Relaxed surfaces of V2Ga2C (P63/mmc)

Miller indices refer to the conventional cell with roughly a = 2.9 Å, c = 17.8 Å. A slab's termination, or an adsorbate's site, needn't be the most stable one. Unless it was free, the lattice is the bulk crystal's, which may come from another functional.

A (10-13) slab (20 C, 40 Ga and 40 V atoms), relaxed in r2SCAN:
100
Lattice="5.8365 0 0 1.4591 19.2672 0 0 0 26.1769" pbc="T T F"
C 5.835 0.001 7.436
Ga 1.55 3.243 8.125
Ga 4.312 3.247 8.135
Ga 4.379 12.648 8.176
Ga 1.458 12.657 8.173
C 1.461 9.149 8.342
C 4.377 9.151 8.343
V 2.917 10.472 8.319
V 5.839 10.473 8.324
V 1.459 17.692 8.405
V 1.436 0.685 8.478
V 4.398 0.685 8.479
V 4.378 17.606 8.525
Ga 1.447 5.695 8.589
Ga 4.396 5.697 8.589
V 2.92 7.885 8.812
V 5.837 7.89 8.813
Ga 1.455 15.013 9.061
Ga 4.378 14.995 9.068
C 2.912 18.298 9.596
C 5.842 18.296 9.597
Ga 5.841 2.221 10.147
Ga 2.917 2.191 10.257
V 1.461 9.53 10.458
V 4.377 9.531 10.459
Ga 2.918 11.767 10.587
Ga 5.839 11.767 10.593
V 2.921 16.595 10.705
V 5.834 16.595 10.705
C 2.919 8.166 10.789
C 5.837 8.169 10.792
V 1.458 18.942 10.822
V 4.378 18.959 10.832
Ga 2.918 4.618 10.887
Ga 5.835 4.592 10.934
V 1.458 6.827 11.111
V 4.379 6.827 11.111
Ga 2.923 14.074 11.391
Ga 5.831 14.07 11.407
C 1.459 17.262 11.926
C 4.377 17.274 11.927
Ga 1.438 1.27 12.434
Ga 4.399 1.267 12.437
V 2.919 8.502 12.763
V 5.836 8.503 12.764
Ga 1.463 10.745 12.843
Ga 4.373 10.747 12.841
V 4.375 15.609 13.044
C 1.459 7.147 13.088
C 4.377 7.147 13.088
V 1.462 15.603 13.05
V 2.915 17.958 13.127
V 5.839 17.952 13.133
Ga 1.455 3.55 13.334
Ga 4.381 3.547 13.336
V 2.918 5.792 13.413
V 5.836 5.792 13.414
Ga 1.481 13.025 13.743
Ga 4.356 13.027 13.74
C 2.918 16.3 14.251
C 5.837 16.288 14.25
Ga 2.923 0.225 14.77
Ga 5.832 0.22 14.786
V 1.46 7.468 15.066
V 4.376 7.468 15.066
Ga 2.919 9.702 15.243
Ga 5.837 9.676 15.29
V 5.836 14.603 15.345
C 2.918 6.126 15.385
C 5.836 6.128 15.388
V 2.919 14.62 15.355
V 1.457 16.967 15.472
V 4.38 16.967 15.472
Ga 2.916 2.527 15.584
Ga 5.837 2.528 15.59
V 1.458 4.764 15.718
V 4.378 4.763 15.718
Ga 5.838 12.103 15.92
Ga 2.914 12.073 16.03
C 1.465 15.264 16.581
C 4.372 15.265 16.58
Ga 2.922 18.549 17.116
Ga 5.836 18.567 17.109
V 2.918 6.405 17.364
V 5.835 6.41 17.364
Ga 1.471 8.6 17.588
Ga 4.359 8.597 17.588
V 1.482 13.61 17.699
V 4.357 13.61 17.698
V 5.836 15.956 17.652
C 1.457 5.146 17.835
C 4.378 5.143 17.834
V 2.918 15.87 17.772
V 2.916 3.821 17.853
V 5.838 3.822 17.858
Ga 1.46 1.637 18.004
Ga 4.376 1.646 18.001
Ga 4.443 11.048 18.042
Ga 1.369 11.052 18.052
C 2.92 14.293 18.741

A (10-15) slab (20 C, 40 Ga and 40 V atoms), relaxed in r2SCAN:
100
Lattice="5.8365 0 0 1.4591 21.7582 0 0 0 24.847" pbc="T T F"
C 1.461 21.687 7.408
Ga 2.917 6.724 7.866
Ga 5.835 6.726 7.863
Ga 1.457 17.373 8.034
V 1.465 19.933 8.049
Ga 4.37 17.335 8.111
V 4.378 19.879 8.121
C 2.918 10.203 8.234
C 5.836 10.203 8.225
V 1.459 8.853 8.42
V 4.377 8.853 8.42
V 1.458 11.494 8.481
V 4.378 11.495 8.48
V 1.427 0.396 8.565
V 4.412 0.391 8.565
Ga 1.533 2.947 8.722
Ga 4.282 2.943 8.722
Ga 2.917 13.643 8.79
Ga 5.838 13.641 8.796
C 2.916 20.304 9.334
C 5.841 20.3 9.33
Ga 1.444 5.226 9.704
Ga 4.389 5.225 9.701
Ga 2.913 15.795 10.071
Ga 5.84 15.79 10.078
V 2.917 18.433 10.124
V 5.839 18.432 10.119
V 2.918 7.337 10.446
V 5.836 7.343 10.448
C 1.459 8.714 10.418
C 4.376 8.714 10.419
V 2.917 10.103 10.369
V 5.836 10.106 10.359
Ga 5.835 1.553 10.512
Ga 2.92 1.497 10.619
V 1.458 20.694 10.664
V 4.38 20.701 10.675
Ga 1.462 12.257 10.968
Ga 4.374 12.257 10.969
C 1.458 18.839 11.431
C 4.379 18.844 11.425
Ga 2.919 3.645 11.872
Ga 5.837 3.622 11.888
V 1.459 16.944 12.093
V 4.377 16.948 12.09
Ga 4.355 14.324 12.235
Ga 1.483 14.31 12.256
V 1.459 5.815 12.424
V 4.378 5.815 12.424
C 2.918 7.21 12.423
C 5.837 7.209 12.424
V 1.459 8.605 12.423
V 4.377 8.604 12.423
Ga 1.436 0.109 12.591
Ga 4.4 0.096 12.612
V 2.919 19.234 12.754
V 5.837 19.23 12.757
Ga 2.918 10.798 12.959
Ga 5.836 10.775 12.975
C 2.919 17.339 13.416
C 5.835 17.334 13.422
Ga 1.456 2.162 13.879
Ga 4.381 2.163 13.878
Ga 5.835 12.923 14.228
V 2.92 15.484 14.183
V 5.834 15.477 14.172
Ga 2.919 12.866 14.335
C 1.459 5.706 14.429
C 4.379 5.705 14.428
V 2.919 7.076 14.399
V 5.837 7.083 14.401
V 2.919 4.314 14.488
V 5.837 4.317 14.478
V 1.461 17.744 14.723
V 4.375 17.745 14.728
Ga 1.465 20.383 14.776
Ga 4.374 20.387 14.769
Ga 1.474 9.194 15.143
Ga 4.366 9.194 15.146
C 1.461 15.873 15.513
C 4.373 15.877 15.516
Ga 2.917 0.778 16.051
Ga 5.838 0.777 16.057
Ga 1.385 11.473 16.125
Ga 4.473 11.476 16.125
V 1.491 14.023 16.282
V 4.343 14.028 16.282
V 1.46 2.925 16.366
V 4.377 2.925 16.367
V 1.459 5.567 16.427
V 4.378 5.566 16.427
C 2.919 4.216 16.622
C 5.837 4.217 16.613
V 5.836 16.299 16.726
Ga 5.844 18.843 16.735
V 2.913 16.245 16.798
Ga 2.92 18.805 16.813
Ga 2.919 7.693 16.984
Ga 5.837 7.695 16.981
C 2.916 14.491 17.439

A (10-19) slab (14 C, 28 Ga and 28 V atoms), relaxed in r2SCAN with the first 43 atoms held:
70
Lattice="2.9183 0 0 1.4591 28.8289 0 0 0 29.6954" pbc="T T F"
V 1.459 0.111 11.518
Ga 1.459 6.74 11.805
C 2.918 1.453 11.871
Ga 2.918 24.996 11.938
V 1.459 2.796 12.225
Ga 2.918 10.249 12.197
V 2.918 16.878 12.483
C 2.918 14.871 12.648
V 2.918 12.863 12.812
Ga 2.918 19.493 13.099
V 1.459 26.946 13.071
Ga 2.918 4.746 13.357
C 2.918 28.288 13.424
Ga 1.459 23.002 13.491
Ga 1.459 8.255 13.75
V 2.918 0.802 13.777
V 1.459 14.884 14.036
C 1.459 12.877 14.201
V 1.459 10.869 14.365
V 2.918 24.952 14.624
Ga 1.459 17.499 14.651
Ga 1.459 2.752 14.91
Ga 2.918 21.008 15.044
C 1.459 26.294 14.977
Ga 2.918 6.261 15.303
V 2.918 27.637 15.33
V 2.918 12.89 15.589
C 2.918 10.883 15.753
V 2.918 8.875 15.918
Ga 2.918 15.505 16.204
V 1.459 22.958 16.177
Ga 2.918 0.758 16.463
C 2.918 24.3 16.53
Ga 1.459 19.014 16.597
Ga 1.459 4.267 16.856
V 1.459 25.643 16.883
V 1.459 10.896 17.142
C 1.459 8.889 17.306
V 1.459 6.881 17.471
V 2.918 20.964 17.73
Ga 1.459 13.511 17.757
Ga 2.918 27.593 18.016
C 1.459 22.306 18.083
Ga 2.918 2.113 7.294
Ga 1.459 15.56 8.011
V 1.459 4.054 8.45
C 2.918 5.428 8.627
Ga 1.459 0.294 8.779
V 1.459 6.617 9.223
Ga 2.918 13.768 9.23
V 2.918 16.963 9.737
C 2.918 18.831 9.727
V 2.918 2.102 10.015
Ga 2.918 8.628 10.212
C 1.459 3.442 10.339
Ga 1.459 27.01 10.357
V 2.918 4.792 10.67
Ga 1.459 12.114 10.682
V 1.459 18.846 10.928
C 1.459 16.882 11.101
V 1.459 14.877 11.255
V 2.918 23.645 18.386
V 2.918 8.87 18.706
C 2.918 6.874 18.808
V 2.918 4.917 19.04
Ga 2.918 11.632 19.338
Ga 1.459 25.589 19.539
V 1.459 6.524 20.134
Ga 1.459 9.876 20.832
Ga 2.918 7.95 21.809

A (10-18) slab (14 C, 28 Ga and 28 V atoms), relaxed in r2SCAN with the first 48 atoms held:
70
Lattice="2.9183 0 0 0 26.8798 0 0 0 31.0247" pbc="T T F"
Ga 1.459 7.308 11.532
V 1.459 0.673 11.629
V 0 17.468 11.624
Ga 0 10.834 11.721
C 0 2.034 11.904
C 0 15.474 11.904
V 1.459 3.395 12.179
V 0 13.479 12.184
Ga 1.459 23.64 12.276
Ga 0 5.407 13.197
V 1.459 15.568 13.289
V 0 25.652 13.294
Ga 1.459 8.933 13.386
C 1.459 0.133 13.569
C 1.459 13.573 13.569
V 0 1.494 13.844
V 1.459 11.578 13.85
Ga 1.459 18.213 13.752
Ga 0 21.739 13.942
Ga 1.459 3.506 14.863
V 0 13.667 14.955
V 1.459 23.751 14.96
Ga 0 7.032 15.052
C 0 11.672 15.235
C 0 25.112 15.235
Ga 0 16.312 15.418
V 0 9.677 15.515
V 1.459 26.473 15.51
Ga 1.459 19.838 15.607
Ga 0 1.605 16.528
V 1.459 11.766 16.62
V 0 21.85 16.625
Ga 1.459 5.131 16.717
C 1.459 9.771 16.9
C 1.459 23.211 16.9
Ga 1.459 14.411 17.083
V 1.459 7.776 17.18
V 0 24.572 17.175
Ga 0 17.937 17.272
Ga 1.459 26.584 18.193
V 0 9.865 18.285
V 1.459 19.949 18.291
Ga 0 3.23 18.383
C 0 7.87 18.566
C 0 21.31 18.566
Ga 0 12.51 18.749
V 0 5.876 18.846
V 1.459 22.671 18.841
Ga 0 2.423 7.297
V 1.459 4.432 8.337
C 0 5.812 8.43
Ga 0 14.476 8.461
Ga 1.459 0.697 8.882
V 1.459 7.032 8.961
Ga 0 9.093 9.831
V 0 2.573 10.013
Ga 1.459 12.777 10.087
C 1.459 3.93 10.257
C 1.459 17.379 10.434
V 0 5.298 10.512
V 1.459 15.497 10.522
Ga 0 25.557 10.58
Ga 0 24.689 19.817
V 1.459 7.933 19.963
C 1.459 5.946 20.181
Ga 1.459 10.723 20.436
V 1.459 4.008 20.529
V 0 5.678 21.526
Ga 0 9.069 22.038
Ga 1.459 7.199 23.116

A (10-17) slab (12 C, 24 Ga and 24 V atoms), relaxed in r2SCAN with the first 23 atoms held:
60
Lattice="2.9183 0 0 1.4591 25.0342 0 0 0 25.3347" pbc="T T F"
Ga 2.918 20.747 10.902
Ga 1.459 24.277 10.856
C 2.918 16.104 11.028
Ga 1.459 7.932 11.2
Ga 2.918 11.462 11.154
V 2.918 14.133 11.44
V 1.459 1.318 11.738
C 2.918 2.694 11.922
V 1.459 4.07 12.106
V 1.459 16.29 12.404
Ga 2.918 22.491 12.644
Ga 1.459 18.961 12.69
C 1.459 14.318 12.816
Ga 1.459 9.676 12.943
Ga 2.918 6.146 12.988
V 1.459 12.347 13.229
V 1.459 24.566 13.527
C 1.459 0.908 13.71
V 2.918 2.284 13.894
V 2.918 14.504 14.192
Ga 1.459 20.705 14.433
Ga 2.918 17.175 14.478
C 2.918 12.532 14.605
Ga 2.918 2.708 7.359
Ga 2.918 15.174 7.507
C 2.918 19.55 7.5
V 2.918 17.758 7.936
Ga 1.459 11.28 8.018
V 1.459 4.805 8.2
C 2.918 6.184 8.189
V 1.459 7.435 8.646
V 1.459 19.93 8.65
Ga 1.459 1.125 9.092
C 1.459 17.96 9.244
Ga 2.918 9.532 9.341
Ga 1.459 13.419 9.295
Ga 1.459 22.408 9.279
V 1.459 15.951 9.685
V 2.918 3.135 10.008
C 1.459 4.484 10.162
V 2.918 5.857 10.307
V 2.918 18.089 10.619
Ga 2.918 7.936 14.705
Ga 1.459 4.219 15.016
V 2.918 10.551 15.008
V 2.918 22.761 15.317
C 1.459 24.149 15.458
V 1.459 0.472 15.674
V 1.459 12.681 15.939
Ga 2.918 19.012 16.24
Ga 1.459 15.249 16.341
Ga 1.459 6.296 16.42
C 1.459 10.741 16.416
Ga 2.918 2.392 16.648
V 1.459 8.814 16.761
V 1.459 21.11 16.968
C 2.918 22.382 17.433
V 1.459 23.718 17.357
V 2.918 10.957 17.702
Ga 2.918 13.516 18.164

A (11-26) slab (16 C, 32 Ga and 32 V atoms), relaxed in r2SCAN:
80
Lattice="5.0546 0 0 0 19.7582 0 0 0 25.0246" pbc="T T F"
C 0.228 0.012 7.392
Ga 1.303 3.565 7.806
Ga 1.321 13.398 7.838
V 1.65 1.011 8.054
V 1.592 8.27 8.245
V 0.98 10.88 8.227
V 0.905 18.214 8.169
Ga 0.658 5.849 8.389
C 4.999 9.229 8.492
Ga 3.965 12.626 8.544
Ga 1.853 15.706 8.451
C 2.545 19.108 8.557
Ga 3.588 2.793 8.676
V 4.208 0.313 8.986
V 3.387 10.204 9.111
Ga 3.252 5.247 9.428
V 4.252 7.663 9.442
Ga 4.286 15.081 9.443
V 3.322 17.536 9.462
C 2.55 8.6 9.934
C 5.029 18.478 9.906
Ga 0.762 2.181 10.182
Ga 1.798 12.068 10.327
V 0.868 9.616 10.43
V 1.639 19.473 10.446
V 1.688 6.968 10.707
V 0.805 16.835 10.736
Ga 0.791 4.481 11.046
Ga 1.694 14.375 11.078
C 0.001 7.943 11.227
C 2.489 17.834 11.24
Ga 3.314 1.569 11.294
Ga 4.272 11.464 11.26
V 3.362 8.933 11.704
V 4.191 18.83 11.698
V 4.178 6.306 11.987
V 3.36 16.202 12.01
Ga 4.242 13.737 12.233
Ga 3.299 3.817 12.29
C 2.507 7.281 12.509
C 5.034 17.184 12.515
Ga 0.772 0.89 12.735
Ga 1.715 10.728 12.791
V 0.833 8.263 13.014
V 1.65 18.159 13.038
V 1.664 5.635 13.327
V 0.835 15.532 13.321
Ga 0.787 3.137 13.73
C 5.016 6.631 13.784
Ga 1.744 13.001 13.765
C 2.528 16.522 13.798
Ga 4.222 10.09 13.946
Ga 3.319 0.226 13.978
V 3.332 7.63 14.288
V 4.215 17.497 14.317
V 4.166 4.992 14.579
V 3.395 14.849 14.594
Ga 4.325 12.397 14.698
Ga 3.29 2.525 14.842
C 2.502 5.987 15.119
C 0.022 15.865 15.091
V 0.795 6.929 15.563
Ga 1.759 9.384 15.581
V 1.725 16.802 15.583
Ga 0.724 19.218 15.597
V 0.859 14.261 15.914
V 1.68 4.394 16.039
Ga 1.061 1.914 16.349
C 0.018 5.357 16.468
Ga 1.437 11.839 16.481
C 2.472 15.236 16.532
Ga 4.381 8.759 16.574
Ga 3.185 18.616 16.636
V 3.507 13.585 16.798
V 4.12 16.195 16.779
V 3.432 6.251 16.856
V 4.178 3.696 16.971
Ga 3.83 1.142 17.218
Ga 3.848 11.067 17.187
C 2.755 4.695 17.633
